Relaxed surfaces of Mg2Cu3Ga (R-3m)

Miller indices refer to the conventional cell with roughly a = 5.0 Å, c = 12.3 Å. A slab's termination, or an adsorbate's site, needn't be the most stable one. Unless it was free, the lattice is the bulk crystal's, which may come from another functional.

A (10-11) slab (6 Cu, 2 Ga and 4 Mg atoms), relaxed in RPBE with the first 6 atoms held:
12
Lattice="5.0446 0 0 -2.4204 4.4261 0 0 0 21.1222" pbc="T T F"
Ga 0 0 9.775
Cu 2.522 0 9.775
Cu -1.21 2.213 9.775
Mg 1.334 2.2 11.347
Cu 3.834 0.718 11.869
Mg -1.13 3.661 12.39
Mg 3.73 0.78 7.256
Cu -1.188 3.695 7.676
Mg 1.256 2.246 8.176
Cu 0.133 1.451 13.817
Cu 1.415 3.613 13.817
Ga 2.624 1.435 14.046

A (10-11) slab (6 Cu, 2 Ga and 4 Mg atoms), relaxed in RPBE with the first 6 atoms held:
12
Lattice="5.0446 0 0 -2.4204 4.4261 0 0 0 21.1222" pbc="T T F"
Mg 3.73 0.78 6.006
Cu -1.188 3.695 6.426
Mg 1.256 2.246 6.926
Ga 0 0 8.525
Cu 2.522 0 8.525
Cu -1.21 2.213 8.525
Mg 1.339 2.197 10.059
Cu 3.782 0.749 10.602
Mg -1.129 3.66 11.251
Cu 0.117 1.455 12.559
Cu 1.403 3.625 12.559
Ga 2.607 1.445 12.812

A (10-11) slab (6 Cu, 2 Ga and 4 Mg atoms), relaxed in RPBE with the first 6 atoms held:
12
Lattice="5.0446 0 0 -2.4204 4.4261 0 0 0 21.1222" pbc="T T F"
Ga 2.624 1.435 5.826
Cu 0.133 1.451 6.056
Cu 1.415 3.613 6.056
Mg -1.13 3.661 7.482
Cu 3.834 0.718 8.003
Mg 1.334 2.2 8.525
Cu 2.518 0.002 10.056
Cu 3.831 2.216 10.056
Ga -2.415 4.423 10.143
Mg 1.257 2.246 11.701
Cu -1.154 3.675 12.194
Mg 3.729 0.78 12.62

A (10-11) slab with O added as an adsorbate (6 Cu, 2 Ga, 4 Mg and 1 O atoms), relaxed in RPBE with the first 6 atoms held:
13
Lattice="5.0446 0 0 -2.4204 4.4261 0 0 0 21.1222" pbc="T T F"
Ga 2.624 1.435 5.826
Cu 0.133 1.451 6.056
Cu 1.415 3.613 6.056
Mg -1.13 3.661 7.482
Cu 3.834 0.718 8.003
Mg 1.334 2.2 8.525
Cu 0.076 4.405 9.968
Cu -1.184 2.193 10.205
Ga 2.587 4.377 10.151
Mg 1.31 2.234 11.742
Cu -1.086 3.717 12.212
Mg 3.737 0.934 12.743
O 1.829 0.928 13.135

A (10-11) slab with O added as an adsorbate (6 Cu, 2 Ga, 4 Mg and 1 O atoms), relaxed in RPBE with the first 6 atoms held:
13
Lattice="5.0446 0 0 -2.4204 4.4261 0 0 0 21.1222" pbc="T T F"
Ga 2.624 1.435 5.826
Cu 0.133 1.451 6.056
Cu 1.415 3.613 6.056
Mg -1.13 3.661 7.482
Cu 3.834 0.718 8.003
Mg 1.334 2.2 8.525
Cu 2.519 0.021 10.045
Cu 3.815 2.206 10.045
Ga -2.413 4.422 10.182
Mg 1.375 2.176 11.691
Cu -1.187 3.695 12.206
Mg 3.908 0.674 12.795
O 0.24 2.849 13.139

A (10-11) slab with CO added as an adsorbate (1 C, 6 Cu, 2 Ga, 4 Mg and 1 O atoms), relaxed in RPBE with the first 6 atoms held:
14
Lattice="5.0446 0 0 -2.4204 4.4261 0 0 0 21.1222" pbc="T T F"
Ga 2.624 1.435 5.826
Cu 0.133 1.451 6.056
Cu 1.415 3.613 6.056
Mg -1.13 3.661 7.482
Cu 3.834 0.718 8.003
Mg 1.334 2.2 8.525
Cu -1.196 2.217 10.121
Ga -2.387 4.407 10.123
Cu 0.105 4.412 10.122
Mg 1.264 2.242 11.652
Cu -1.168 3.684 12.309
Mg 3.753 0.766 12.576
C -1.335 3.783 14.136
O -1.396 3.819 15.3

A (10-11) slab with CO added as an adsorbate (1 C, 6 Cu, 2 Ga, 4 Mg and 1 O atoms), relaxed in RPBE with the first 6 atoms held:
14
Lattice="5.0446 0 0 -2.4204 4.4261 0 0 0 21.1222" pbc="T T F"
Mg 3.73 0.78 6.006
Cu -1.188 3.695 6.426
Mg 1.256 2.246 6.926
Ga 0 0 8.525
Cu 2.522 0 8.525
Cu -1.21 2.213 8.525
Mg 1.289 2.189 10.06
Cu 3.863 0.78 10.627
Mg -1.208 3.621 11.277
Cu 1.314 3.562 12.481
Ga 2.479 1.372 12.642
Cu -0.013 1.389 12.856
C -0.183 1.563 14.715
O -0.227 1.681 15.862
